Relaxed point defects in Cs8As21Sb3Mg32 (P4mm)

Each is one defect in a periodic cell, named by the atoms that it adds and removes. Nearby atoms may have rearranged, and its site needn't be the most stable one. Unless it was free, the lattice is the bulk crystal's, which may come from another functional.

Sb in place of one Cs atom (As21Cs7Mg32Sb4, charge +2), loosely relaxed in r2SCAN:
64
Lattice="0 0 10.9324 12.7469 0 0 0 12.7469 0" pbc="T T T"
Sb 2.658 0.711 1.336
Sb 6.196 0.042 2.166
Sb 0.016 6.353 2.167
As 6.389 6.349 2.348
As 9.597 3.171 2.368
As 3.198 9.584 2.441
As 9.593 9.591 2.359
As 0.271 0.086 2.477
As 3.102 3.011 2.536
Mg 7.992 1.659 3.72
Mg 7.998 4.787 3.686
Mg 4.804 7.941 3.671
Mg 1.648 7.969 3.737
Mg 7.982 7.964 3.689
Mg 11.125 7.991 3.739
Mg 7.98 11.097 3.707
Mg 11.189 11.09 3.737
Mg 11.191 1.685 3.757
Mg 1.505 4.735 3.823
Mg 4.889 4.775 3.751
Mg 11.1 4.781 3.756
Mg 1.696 11.085 3.909
Mg 4.755 11.074 3.854
Mg 4.781 1.546 4.02
Mg 1.58 1.576 4.201
As 3.2 6.265 5.335
As 9.641 12.741 5.311
As 6.378 3.178 5.421
As 9.563 6.375 5.377
As 6.397 9.542 5.382
As 0.014 9.572 5.424
As 12.729 3.188 5.52
As 3.204 12.729 5.626
Mg 4.807 7.917 7.025
Mg 7.98 1.586 7.083
Mg 11.123 1.625 7.14
Mg 4.791 4.764 7.103
Mg 7.965 4.79 7.073
Mg 11.131 4.8 7.133
Mg 1.604 7.92 7.08
Mg 7.964 7.953 7.071
Mg 11.146 7.953 7.109
Mg 7.996 11.118 7.061
Mg 11.125 11.084 7.09
Mg 1.617 4.777 7.167
Mg 1.657 11.087 7.238
Mg 4.829 11.108 7.221
Mg 4.8 1.569 7.322
Mg 1.669 1.611 7.371
As 9.519 3.203 8.413
As 6.38 6.366 8.38
As 12.745 6.381 8.415
As 3.233 9.427 8.406
As 9.54 9.523 8.405
As 6.482 12.708 8.424
As 3.234 3.259 8.538
Sb 12.719 12.711 8.757
Cs 6.415 3.256 10.778
Cs 12.596 3.313 10.803
Cs 3.297 6.419 10.779
Cs 9.46 6.488 10.805
Cs 6.218 9.586 10.802
Cs 9.434 12.695 10.828
Cs 0.157 9.531 10.89

Sb in place of one Cs atom (As21Cs7Mg32Sb4, charge -2), loosely relaxed in r2SCAN:
64
Lattice="0 0 10.9324 12.7469 0 0 0 12.7469 0" pbc="T T T"
Cs 6.05 3.046 0.001
Cs 0.282 9.695 0.025
Cs 9.504 0.025 0.093
Cs 0.412 3.02 0.061
Sb 12.744 6.37 2.186
Sb 6.365 0.002 2.341
As 6.399 6.375 2.441
As 12.719 0.005 2.486
As 3.221 3.157 2.515
As 9.559 3.181 2.474
As 3.213 9.589 2.471
As 9.568 9.574 2.484
Mg 4.783 7.97 3.735
Mg 1.608 1.556 3.791
Mg 11.161 1.594 3.78
Mg 1.648 4.751 3.759
Mg 4.795 4.78 3.756
Mg 7.965 4.774 3.786
Mg 11.134 4.752 3.797
Mg 1.653 8.001 3.752
Mg 7.97 7.971 3.787
Mg 11.141 7.999 3.803
Mg 1.608 11.182 3.772
Mg 11.167 11.162 3.791
Mg 4.734 1.607 3.947
Mg 8.002 1.638 3.866
Mg 4.728 11.129 3.908
Mg 8.002 11.113 3.861
As 3.192 6.375 5.337
As 9.594 -0.001 5.541
As 0.004 3.197 5.461
As 6.389 3.187 5.497
As 9.569 6.373 5.45
As 0.022 9.555 5.472
As 6.383 9.552 5.495
As 3.14 12.728 5.499
Mg 11.118 1.704 7.096
Mg 4.808 4.814 7.063
Mg 7.969 4.766 7.139
Mg 1.587 4.859 7.06
Mg 1.601 7.889 7.07
Mg 4.818 7.882 7.058
Mg 7.971 7.953 7.143
Mg 11.131 11.043 7.094
Mg 7.919 1.599 7.199
Mg 11.14 4.793 7.167
Mg 11.153 7.95 7.157
Mg 7.943 11.133 7.19
Mg 1.676 1.65 7.267
Mg 1.715 11.09 7.311
Mg 4.562 1.465 7.542
Mg 4.631 11.191 7.45
As 3.177 3.472 8.422
As 6.408 6.35 8.447
As 12.729 6.371 8.448
As 3.222 9.24 8.448
As 9.537 3.204 8.488
As 9.544 9.525 8.48
As 6.435 12.721 8.556
Sb 12.619 0.004 8.753
Sb 2.618 12.727 9.638
Cs 3.29 6.388 10.822
Cs 9.459 6.332 10.884
Cs 6.099 9.682 10.928

Sb in place of one Cs atom (As21Cs7Mg32Sb4, charge -4), loosely relaxed in r2SCAN:
64
Lattice="0 0 10.9324 12.7469 0 0 0 12.7469 0" pbc="T T T"
Cs 0.34 3.375 0.014
Cs 0.378 9.398 0.041
Cs 5.963 3.657 0.107
Cs 5.878 9.061 0.129
Sb 6.378 12.745 2.124
As 0.013 0.011 2.342
As 9.577 3.195 2.341
Sb 0.128 6.387 2.298
As 9.563 9.567 2.347
As 3.188 3.272 2.55
As 6.316 6.376 2.602
As 3.176 9.483 2.595
Mg 1.597 1.606 3.684
Mg 4.756 1.636 3.722
Mg 8.011 1.63 3.714
Mg 11.17 1.603 3.68
Mg 7.984 4.772 3.71
Mg 11.152 4.767 3.693
Mg 7.978 7.979 3.715
Mg 11.142 8 3.698
Mg 4.76 11.118 3.741
Mg 8.001 11.118 3.726
Mg 1.581 11.162 3.7
Mg 11.159 11.164 3.675
Mg 1.661 4.785 4.029
Mg 4.754 4.808 4.016
Mg 4.746 7.926 4.021
Mg 1.648 7.97 4.078
As 3.183 0.011 5.299
As 9.566 0.001 5.341
As 9.578 6.375 5.299
As 6.443 3.118 5.379
As 12.693 3.129 5.396
As 6.432 9.617 5.398
As 12.668 9.642 5.385
As 3.185 6.355 5.682
Mg 1.613 1.598 6.969
Mg 4.825 1.576 7.011
Mg 11.108 1.627 7.032
Mg 7.977 4.756 7.002
Mg 11.109 4.766 7.008
Mg 7.991 7.975 7.004
Mg 11.128 7.985 7.016
Mg 1.607 11.13 6.973
Mg 11.094 11.123 7.031
Mg 4.814 11.188 7.013
Mg 7.966 1.586 7.059
Mg 7.958 11.145 7.077
Mg 4.62 7.797 7.806
Mg 1.751 4.937 7.896
Mg 4.596 4.954 7.893
Mg 1.768 7.774 7.975
As 6.402 -0.001 8.364
As 9.534 3.171 8.361
As 6.701 6.369 8.444
As 9.535 9.562 8.368
As 3.214 9.885 8.45
As 3.207 2.833 8.479
As 12.381 6.364 8.488
Sb 12.714 12.743 8.599
Sb 3.184 6.37 9.96
Cs 3.243 0.005 10.814
Cs 9.552 6.42 10.842
Cs 9.495 12.724 10.79

Sb in place of one Cs atom (As21Cs7Mg32Sb4, charge +1, atomic moments summing to 0.4 μB), loosely relaxed in r2SCAN:
64
Lattice="0 0 10.9324 12.7469 0 0 0 12.7469 0" pbc="T T T"
Sb 2.72 0.586 1.472
Sb 6.288 0.042 2.173
Sb 0.012 6.361 2.171
As 9.589 3.198 2.378
As 6.378 6.352 2.364
As 3.188 9.578 2.432
As 9.596 9.584 2.37
As 0.155 0.09 2.483
As 3.112 3.048 2.517
Mg 8.005 1.653 3.721
Mg 7.99 4.789 3.7
Mg 1.637 7.984 3.745
Mg 4.796 7.951 3.684
Mg 7.979 7.971 3.693
Mg 11.13 7.999 3.749
Mg 7.997 11.12 3.709
Mg 11.19 11.11 3.741
Mg 11.168 1.684 3.759
Mg 1.515 4.733 3.821
Mg 4.868 4.761 3.752
Mg 11.098 4.787 3.76
Mg 4.751 11.111 3.803
Mg 1.672 11.132 3.855
Mg 4.772 1.552 3.965
Mg 1.571 1.58 4.156
As 9.626 -0.001 5.335
As 3.197 6.283 5.343
As 6.382 3.179 5.424
As 9.562 6.376 5.396
As 6.389 9.549 5.378
As 0.017 9.565 5.423
As 12.728 3.195 5.516
As 3.201 12.732 5.603
Mg 4.807 7.923 7.03
Mg 7.985 1.58 7.082
Mg 11.125 1.609 7.134
Mg 4.794 4.769 7.093
Mg 7.967 4.782 7.087
Mg 11.136 4.791 7.145
Mg 1.6 7.921 7.081
Mg 7.965 7.955 7.071
Mg 11.15 7.954 7.114
Mg 7.991 11.124 7.058
Mg 11.126 11.096 7.087
Mg 1.614 4.774 7.16
Mg 1.648 11.085 7.205
Mg 4.817 11.116 7.194
Mg 4.803 1.578 7.283
Mg 1.671 1.603 7.353
As 9.525 3.193 8.423
As 0.001 6.376 8.425
As 6.379 6.368 8.385
As 3.229 9.436 8.402
As 9.536 9.528 8.405
As 6.466 12.71 8.417
As 3.24 3.263 8.513
Sb 12.717 12.701 8.731
Cs 6.371 3.21 10.792
Cs 3.29 6.401 10.789
Cs 9.468 6.461 10.818
Cs 6.197 9.618 10.803
Cs 9.472 12.693 10.845
Cs 12.704 3.22 10.86
Cs 0.171 9.557 10.889

Sb in place of one Cs atom (As21Cs7Mg32Sb4, charge -1, atomic moments summing to 0.4 μB), relaxed in r2SCAN:
64
Lattice="0 0 10.9324 12.7469 0 0 0 12.7469 0" pbc="T T T"
Cs 6.122 3.082 0.001
Cs 0.212 9.656 0.05
Cs 9.523 0.014 0.071
Cs 0.284 3.072 0.07
Sb 0.001 6.372 2.231
Sb 6.387 0.009 2.306
As 12.703 0.009 2.448
As 3.214 3.214 2.494
As 9.554 3.187 2.488
As 6.386 6.375 2.478
As 3.213 9.534 2.471
As 9.559 9.571 2.493
Mg 1.607 1.57 3.711
Mg 1.609 11.178 3.687
Mg 11.157 1.592 3.779
Mg 1.641 4.758 3.814
Mg 4.794 4.787 3.806
Mg 7.959 4.775 3.805
Mg 11.123 4.753 3.817
Mg 1.647 7.995 3.81
Mg 4.787 7.961 3.792
Mg 7.965 7.971 3.802
Mg 11.127 8.001 3.817
Mg 4.738 11.121 3.834
Mg 11.162 11.166 3.783
Mg 4.739 1.625 3.864
Mg 8.002 1.636 3.871
Mg 8.001 11.119 3.864
As 3.151 12.735 5.409
As 0.004 3.191 5.469
As 6.367 3.172 5.521
As 3.188 6.374 5.453
As 9.557 6.372 5.483
As 0.016 9.558 5.47
As 6.368 9.562 5.514
As 9.608 12.743 5.548
Mg 1.671 1.623 7.115
Mg 11.125 1.701 7.097
Mg 1.572 4.822 7.137
Mg 4.788 4.784 7.136
Mg 1.574 7.918 7.141
Mg 4.797 7.924 7.131
Mg 11.129 11.033 7.097
Mg 1.688 11.112 7.105
Mg 7.941 1.592 7.208
Mg 7.955 4.765 7.167
Mg 11.135 4.794 7.182
Mg 11.142 7.938 7.178
Mg 7.959 7.952 7.168
Mg 7.962 11.132 7.201
Mg 4.704 11.191 7.295
Mg 4.651 1.482 7.373
As 9.548 3.195 8.505
As 3.157 3.318 8.462
As 6.379 6.355 8.489
As 12.725 6.366 8.494
As 3.181 9.412 8.469
As 9.552 9.525 8.502
As 6.425 12.718 8.531
Sb 12.691 12.737 8.734
Sb 2.741 12.692 9.553
Cs 9.468 6.342 10.92
Cs 3.273 6.385 10.893
Cs 6.156 9.65 10.929

Sb in place of one Cs atom (As21Cs7Mg32Sb4, charge -3, atomic moments summing to 0.4 μB), relaxed in r2SCAN:
64
Lattice="0 0 10.9324 12.7469 0 0 0 12.7469 0" pbc="T T T"
Cs 0.256 3.297 0.025
Cs 6.016 3.598 0.02
Cs 6.018 9.167 0.104
Sb 6.372 0.04 2.132
Sb 0.093 6.359 2.253
As 9.554 3.204 2.376
As 9.595 9.56 2.378
As 0.014 12.733 2.37
As 3.144 3.246 2.519
As 6.36 6.42 2.55
As 3.226 9.539 2.551
Mg 1.574 1.593 3.725
Mg 7.996 1.644 3.737
Mg 11.155 1.588 3.68
Mg 4.724 1.65 3.74
Mg 7.975 4.804 3.723
Mg 11.138 4.757 3.735
Mg 11.153 7.967 3.722
Mg 8.013 11.138 3.707
Mg 11.175 11.149 3.7
Mg 1.611 11.161 3.716
Mg 4.729 4.847 3.799
Mg 7.999 7.999 3.751
Mg 4.783 11.156 3.774
Mg 1.683 7.956 3.873
Mg 1.625 4.761 4.045
Mg 4.789 7.972 4.021
As 3.179 0.021 5.368
As 12.665 3.108 5.372
As 6.39 3.166 5.415
As 9.576 6.369 5.366
As 6.456 9.646 5.37
As 12.726 9.575 5.434
As 9.56 12.743 5.365
As 3.191 6.372 5.615
Mg 11.102 1.616 6.999
Mg 1.602 1.752 7.027
Mg 8.073 4.772 7.032
Mg 7.957 11.148 7.044
Mg 1.619 11.227 7.01
Mg 4.801 1.465 7.052
Mg 7.95 1.587 7.127
Mg 11.258 4.753 7.064
Mg 7.834 7.976 7.06
Mg 11.024 7.958 7.061
Mg 4.812 11.026 7.079
Mg 11.099 11.103 7.09
Mg 4.844 4.697 7.157
Mg 1.507 8.007 7.202
Mg 4.359 7.528 8.16
Mg 2.027 5.206 8.312
As 9.582 3.177 8.383
As 6.56 6.249 8.433
As 9.476 9.545 8.396
As 3.086 9.733 8.442
As 6.385 12.685 8.4
As 3.318 2.972 8.459
As 12.518 6.465 8.482
Sb 12.717 0.041 8.62
Sb 3.241 6.437 10.467
Cs 9.539 6.39 10.824
Cs 3.236 12.724 10.822
Cs 9.491 12.743 10.802
Cs 0.3 9.384 10.888

Cs in place of one As atom (As20Cs9Mg32Sb3, charge +2), relaxed in r2SCAN:
64
Lattice="0 0 10.9324 12.7469 0 0 0 12.7469 0" pbc="T T T"
Cs 12.63 9.495 0.017
Cs 9.497 12.624 0.015
Cs 3.097 3.156 0.858
Sb 6.217 0.183 2.27
Sb 0.189 6.21 2.27
As 9.567 9.563 2.442
As 0.096 0.094 2.477
As 9.561 3.19 2.496
As 6.283 6.281 2.477
As 3.194 9.56 2.496
Mg 7.953 7.95 3.747
Mg 11.181 11.178 3.747
Mg 11.153 1.594 3.783
Mg 11.156 4.724 3.836
Mg 7.971 4.779 3.789
Mg 4.783 7.969 3.79
Mg 11.165 7.961 3.772
Mg 1.597 11.151 3.781
Mg 4.728 11.155 3.835
Mg 7.965 11.16 3.772
Mg 7.975 1.66 3.852
Mg 1.665 7.973 3.852
Mg 1.549 1.546 4.073
Mg 4.663 1.708 4.075
Mg 1.707 4.665 4.09
Mg 4.814 4.812 4.061
As 9.568 6.374 5.429
As 12.745 9.55 5.44
As 6.378 9.565 5.429
As 9.553 12.741 5.439
As 6.382 3.194 5.575
As 12.739 3.174 5.579
As 3.198 6.38 5.579
As 3.178 12.735 5.576
Mg 11.104 1.596 7.138
Mg 7.97 4.813 7.146
Mg 4.818 7.969 7.148
Mg 7.975 7.971 7.11
Mg 11.138 7.962 7.136
Mg 1.6 11.102 7.137
Mg 7.966 11.134 7.136
Mg 11.099 11.095 7.102
Mg 7.958 1.562 7.18
Mg 11.14 4.804 7.168
Mg 1.566 7.956 7.184
Mg 4.807 11.138 7.166
Mg 1.609 1.604 7.267
Mg 4.811 1.566 7.281
Mg 1.573 4.805 7.293
Mg 4.816 4.811 7.266
As 9.532 3.2 8.433
As 3.204 9.534 8.434
As 3.217 3.206 8.463
As 6.419 6.415 8.504
As 12.7 6.397 8.522
As 9.537 9.533 8.455
As 6.401 12.697 8.519
Sb 12.699 12.698 8.743
Cs 12.149 3.197 10.848
Cs 6.882 3.301 10.818
Cs 3.313 6.901 10.821
Cs 3.205 12.172 10.847
Cs 9.538 6.523 10.889
Cs 6.529 9.542 10.888

Cs in place of one As atom (As20Cs9Mg32Sb3, charge +4), loosely relaxed in r2SCAN:
64
Lattice="0 0 10.9324 12.7469 0 0 0 12.7469 0" pbc="T T T"
Cs 3.101 3.113 1.273
Sb 6.231 0.161 2.205
Sb 0.162 6.23 2.203
As 0.086 0.084 2.416
As 9.56 3.194 2.368
As 6.306 6.304 2.421
As 3.197 9.557 2.367
As 9.57 9.567 2.369
Mg 11.089 1.584 3.665
Mg 11.093 4.731 3.735
Mg 8.034 4.797 3.678
Mg 4.799 8.032 3.678
Mg 7.975 7.973 3.692
Mg 11.151 7.981 3.714
Mg 1.587 11.087 3.664
Mg 4.733 11.089 3.734
Mg 7.984 11.147 3.714
Mg 11.166 11.163 3.689
Mg 8.032 1.663 3.754
Mg 1.667 8.03 3.755
Mg 1.231 1.228 4.348
Mg 5.048 1.32 4.333
Mg 1.32 5.049 4.338
Mg 5.113 5.112 4.301
As 9.552 0.011 5.368
As 9.573 6.364 5.359
As 0.014 9.55 5.368
As 6.367 9.571 5.359
As 3.175 0.041 5.576
As 0.044 3.172 5.577
As 6.325 3.196 5.565
As 3.198 6.325 5.567
Mg 7.982 7.979 7.036
Mg 11.094 11.092 7.026
Mg 7.962 1.546 7.137
Mg 11.092 1.581 7.093
Mg 7.979 4.831 7.093
Mg 11.134 4.821 7.121
Mg 1.548 7.96 7.137
Mg 4.834 7.978 7.093
Mg 11.134 7.969 7.068
Mg 1.583 11.091 7.092
Mg 4.823 11.132 7.12
Mg 7.971 11.132 7.068
Mg 1.643 1.642 7.426
Mg 4.778 4.775 7.413
Mg 4.778 1.603 7.453
Mg 1.605 4.775 7.457
As 9.529 3.202 8.361
As 6.432 6.429 8.439
As 3.204 9.529 8.361
As 9.538 9.535 8.377
As 12.683 6.413 8.476
As 6.414 12.681 8.475
Sb 12.684 12.682 8.687
As 3.212 3.209 8.767
Cs 12.191 3.204 10.775
Cs 6.842 3.321 10.751
Cs 9.532 6.55 10.809
Cs 3.326 6.845 10.751
Cs 6.553 9.531 10.808
Cs 3.208 12.195 10.774
Cs 12.613 9.49 10.874
Cs 9.493 12.609 10.873

Cs in place of one As atom (As20Cs9Mg32Sb3, charge -2), loosely relaxed in r2SCAN:
64
Lattice="0 0 10.9324 12.7469 0 0 0 12.7469 0" pbc="T T T"
Cs 12.738 3.172 0.122
Cs 12.687 9.649 0.123
Cs 3.165 12.732 0.118
Cs 9.658 12.676 0.12
Cs 5.856 5.78 0.728
Sb 0.001 6.397 2.379
As 9.727 9.719 2.425
Sb 6.391 12.745 2.373
As 0.074 0.085 2.521
As 9.59 3.162 2.502
As 3.135 9.608 2.494
As 3.299 3.307 2.557
Mg 7.866 7.878 2.804
Mg 5.06 7.978 3.522
Mg 7.976 5.075 3.588
Mg 11.186 1.617 3.829
Mg 1.67 1.675 3.817
Mg 7.998 10.986 3.845
Mg 1.605 11.198 3.831
Mg 11.224 11.225 3.839
Mg 4.81 1.71 3.913
Mg 8.011 1.7 3.912
Mg 1.702 4.812 3.924
Mg 11.086 4.768 3.886
Mg 1.697 8.018 3.921
Mg 10.989 8 3.861
Mg 4.763 11.08 3.872
Mg 4.94 4.974 3.987
As 3.19 0.027 5.539
As 9.576 -0.001 5.53
As 0.026 3.189 5.548
As 12.744 9.577 5.54
As 9.638 6.321 5.579
As 6.326 9.618 5.551
As 6.366 3.116 5.66
As 3.098 6.36 5.674
Mg 7.972 7.97 6.955
Mg 7.987 4.759 7.117
Mg 4.759 7.984 7.097
Mg 7.953 1.55 7.215
Mg 1.641 1.638 7.188
Mg 11.114 1.621 7.17
Mg 11.137 4.784 7.22
Mg 11.121 7.927 7.198
Mg 1.551 7.95 7.233
Mg 1.622 11.113 7.17
Mg 4.788 11.125 7.194
Mg 7.929 11.112 7.173
Mg 11.101 11.099 7.185
Mg 4.8 1.576 7.26
Mg 1.579 4.797 7.28
Mg 4.764 4.764 7.265
As 6.417 6.421 8.369
As 9.546 3.166 8.535
As 3.174 9.548 8.526
As 9.515 9.518 8.478
As 6.374 12.674 8.543
As 3.192 3.181 8.62
As 12.686 6.372 8.576
Sb 0.001 0.001 8.748
Cs 6.654 2.523 10.731
Cs 9.738 6.366 10.748
Cs 6.362 9.735 10.726
Cs 2.583 6.659 10.77

Cs in place of one As atom (As20Cs9Mg32Sb3, charge -4), loosely relaxed in r2SCAN:
64
Lattice="0 0 10.9324 12.7469 0 0 0 12.7469 0" pbc="T T T"
Cs 3.259 6.56 0.005
Cs 0.05 9.591 0.024
Cs 9.475 6.536 0.124
As 3.214 2.843 2.111
Sb 6.433 12.732 2.191
Sb 0.125 6.542 2.342
As 9.578 3.361 2.436
As 12.736 12.692 2.399
As 6.328 6.512 2.512
As 3.19 9.548 2.501
As 9.581 9.62 2.47
Mg 0.969 3.997 2.798
Mg 5.415 4.131 2.807
Mg 11.303 1.783 3.644
Mg 7.946 1.804 3.724
Mg 1.539 11.094 3.737
Mg 1.629 1.43 3.753
Mg 4.745 1.508 3.805
Mg 7.994 4.923 3.836
Mg 7.946 8.094 3.825
Mg 4.796 11.1 3.792
Mg 11.136 11.255 3.825
Mg 11.162 4.876 3.904
Mg 11.166 8.113 3.879
Mg 8.047 11.219 3.851
Mg 4.765 8.027 4.09
Mg 1.716 8.059 4.254
Cs 3.196 5.017 4.78
As 9.573 0.186 5.381
As 6.331 3.234 5.479
As 9.549 6.476 5.517
As 6.502 9.718 5.5
As 12.611 9.723 5.525
As 3.192 12.741 5.481
As 0.06 3.302 5.58
Mg 7.94 1.661 7.038
Mg 11.155 1.733 7.023
Mg 4.618 7.784 7.041
Mg 1.627 1.687 7.133
Mg 11.06 11.247 7.061
Mg 7.985 11.262 7.093
Mg 4.804 1.647 7.176
Mg 7.903 4.85 7.2
Mg 11.156 4.894 7.25
Mg 1.743 7.68 7.176
Mg 7.928 8.076 7.217
Mg 1.602 11.033 7.168
Mg 4.819 11.102 7.204
Mg 11.181 8.093 7.278
Mg 1.558 4.914 7.657
Mg 4.659 5.014 7.688
As 9.522 3.211 8.413
As 6.404 0.036 8.453
As 3.213 9.562 8.533
As 9.521 9.693 8.501
As 3.215 3.063 8.634
Sb 12.721 0.037 8.661
As 6.554 6.463 8.695
As 12.511 6.492 8.785
Cs 6.608 3.056 10.599
Cs 12.384 3.197 10.675
Cs 6.302 9.51 10.916
Cs 3.187 12.619 10.864
Cs 9.577 12.641 10.916

Cs in place of one As atom (As20Cs9Mg32Sb3, charge +3, atomic moments summing to 0.2 μB), relaxed in r2SCAN:
64
Lattice="0 0 10.9324 12.7469 0 0 0 12.7469 0" pbc="T T T"
Cs 3.062 3.093 1.012
Sb 6.228 0.174 2.241
Sb 0.178 6.224 2.242
As 9.57 9.567 2.42
As 0.095 0.093 2.457
As 9.559 3.193 2.459
As 6.294 6.292 2.46
As 3.197 9.558 2.458
Mg 11.127 1.59 3.746
Mg 7.964 7.961 3.738
Mg 1.593 11.126 3.745
Mg 11.175 11.172 3.736
Mg 7.997 1.66 3.823
Mg 11.132 4.73 3.805
Mg 7.996 4.789 3.756
Mg 1.663 7.996 3.823
Mg 4.792 7.995 3.757
Mg 11.158 7.973 3.763
Mg 4.734 11.131 3.805
Mg 7.976 11.154 3.763
Mg 4.923 4.921 4.147
Mg 1.426 1.424 4.191
Mg 4.821 1.554 4.176
Mg 1.552 4.824 4.186
As 9.554 0.001 5.421
As 9.572 6.372 5.411
As 0.004 9.551 5.422
As 6.376 9.569 5.412
As 3.178 0.014 5.582
As 0.017 3.175 5.584
As 6.358 3.197 5.576
As 3.2 6.357 5.578
Mg 11.1 1.584 7.131
Mg 7.976 4.828 7.135
Mg 4.831 7.974 7.136
Mg 7.98 7.977 7.096
Mg 11.136 7.966 7.126
Mg 1.587 11.098 7.13
Mg 7.97 11.133 7.126
Mg 11.098 11.094 7.088
Mg 7.961 1.549 7.172
Mg 11.137 4.818 7.16
Mg 1.553 7.959 7.175
Mg 4.821 11.134 7.158
Mg 1.62 1.617 7.344
Mg 4.808 4.804 7.326
Mg 4.803 1.579 7.358
Mg 1.583 4.799 7.365
As 9.531 3.201 8.405
As 3.204 9.531 8.407
As 9.539 9.536 8.44
As 6.427 6.424 8.493
As 12.692 6.405 8.52
As 6.408 12.689 8.518
As 3.22 3.213 8.576
Sb 12.692 12.689 8.742
Cs 12.139 3.208 10.812
Cs 6.864 3.312 10.79
Cs 3.323 6.874 10.79
Cs 3.214 12.153 10.812
Cs 9.532 6.534 10.871
Cs 6.538 9.534 10.87
Cs 12.628 9.494 10.928
Cs 9.496 12.622 10.928

Cs in place of one As atom (As20Cs9Mg32Sb3, charge +1, atomic moments summing to 0.2 μB), relaxed in r2SCAN:
64
Lattice="0 0 10.9324 12.7469 0 0 0 12.7469 0" pbc="T T T"
Cs 12.673 9.463 0.033
Cs 9.465 12.666 0.032
Cs 2.67 2.685 0.829
Sb 6.188 0.204 2.29
Sb 0.208 6.187 2.29
As 6.456 6.454 2.437
As 0.064 0.062 2.497
As 9.56 3.213 2.521
As 3.215 9.559 2.521
As 9.606 9.604 2.456
Mg 4.838 4.839 3.689
Mg 11.136 1.595 3.801
Mg 7.998 4.848 3.791
Mg 4.851 7.997 3.792
Mg 8.027 8.024 3.795
Mg 11.204 7.965 3.776
Mg 1.597 11.133 3.803
Mg 7.968 11.202 3.776
Mg 11.188 11.186 3.78
Mg 7.932 1.708 3.854
Mg 11.195 4.72 3.874
Mg 1.71 7.93 3.856
Mg 4.722 11.192 3.875
Mg 4.521 1.859 3.985
Mg 1.863 4.524 3.987
Mg 1.496 1.491 4.127
As 9.554 0.012 5.466
As 6.375 3.228 5.516
As 3.23 6.375 5.52
As 9.599 6.398 5.458
As 0.014 9.552 5.468
As 6.4 9.597 5.459
As 12.727 3.179 5.618
As 3.181 12.721 5.621
Mg 4.829 4.826 7.131
Mg 7.955 4.817 7.124
Mg 4.819 7.954 7.127
Mg 7.985 7.983 7.138
Mg 11.119 11.117 7.131
Mg 4.814 1.586 7.24
Mg 7.933 1.591 7.16
Mg 11.099 1.62 7.174
Mg 1.589 4.811 7.242
Mg 11.132 4.805 7.19
Mg 1.594 7.931 7.164
Mg 11.157 7.971 7.158
Mg 1.623 11.097 7.177
Mg 4.806 11.129 7.192
Mg 7.974 11.155 7.158
Mg 1.634 1.631 7.316
As 9.481 3.215 8.448
As 3.268 3.264 8.467
As 6.414 6.411 8.48
As 12.719 6.392 8.521
As 3.217 9.48 8.454
As 9.553 9.551 8.479
As 6.395 12.718 8.52
Sb 12.723 12.721 8.797
Cs 11.974 3.304 10.824
Cs 6.676 3.358 10.84
Cs 3.363 6.676 10.843
Cs 3.305 11.984 10.826
Cs 9.497 6.542 10.921
Cs 6.541 9.497 10.921

Cs in place of one As atom (As20Cs9Mg32Sb3, charge -1, atomic moments summing to 0.3 μB), loosely relaxed in r2SCAN:
64
Lattice="0 0 10.9324 12.7469 0 0 0 12.7469 0" pbc="T T T"
Cs 12.727 3.173 0.094
Cs 12.688 9.655 0.1
Cs 3.17 12.72 0.092
Cs 9.661 12.676 0.099
Cs 5.867 5.792 0.8
Sb 12.735 6.405 2.36
As 9.739 9.732 2.43
Sb 6.404 12.732 2.362
As 0.074 0.082 2.495
As 9.512 3.234 2.504
As 3.217 9.522 2.499
As 3.287 3.291 2.551
Mg 7.907 7.931 2.939
Mg 7.874 5.062 3.748
Mg 5.061 7.883 3.709
Mg 11.166 1.647 3.785
Mg 1.655 1.659 3.811
Mg 1.639 11.172 3.786
Mg 11.246 11.245 3.838
Mg 4.793 1.666 3.899
Mg 7.999 1.697 3.906
Mg 1.663 4.796 3.903
Mg 11.054 4.797 3.871
Mg 1.694 8.003 3.91
Mg 11.04 8.04 3.872
Mg 8.04 11.037 3.864
Mg 4.794 11.05 3.864
Mg 4.859 4.866 4.05
As 3.194 0.014 5.514
As 9.581 0.012 5.515
As 0.014 3.195 5.518
As 0.013 9.582 5.521
As 6.35 9.599 5.543
As 6.373 3.123 5.649
As 9.608 6.347 5.556
As 3.121 6.371 5.648
Mg 7.973 7.971 6.991
Mg 11.123 1.627 7.148
Mg 4.766 7.984 7.139
Mg 7.964 1.549 7.207
Mg 1.637 1.635 7.163
Mg 4.794 1.573 7.241
Mg 1.578 4.794 7.249
Mg 7.985 4.763 7.152
Mg 11.131 4.784 7.189
Mg 11.123 7.942 7.18
Mg 1.554 7.962 7.213
Mg 1.628 11.122 7.151
Mg 4.786 11.123 7.177
Mg 7.943 11.115 7.169
Mg 11.109 11.107 7.17
Mg 4.772 4.77 7.286
As 6.417 6.419 8.409
As 9.555 3.168 8.524
As 12.682 6.374 8.537
As 9.527 9.526 8.48
As 3.173 9.553 8.521
As 6.374 12.673 8.522
As 3.186 3.181 8.594
Sb 0.002 0.003 8.729
Cs 6.629 2.562 10.723
Cs 2.566 6.637 10.734
Cs 9.744 6.399 10.769
Cs 6.389 9.742 10.756
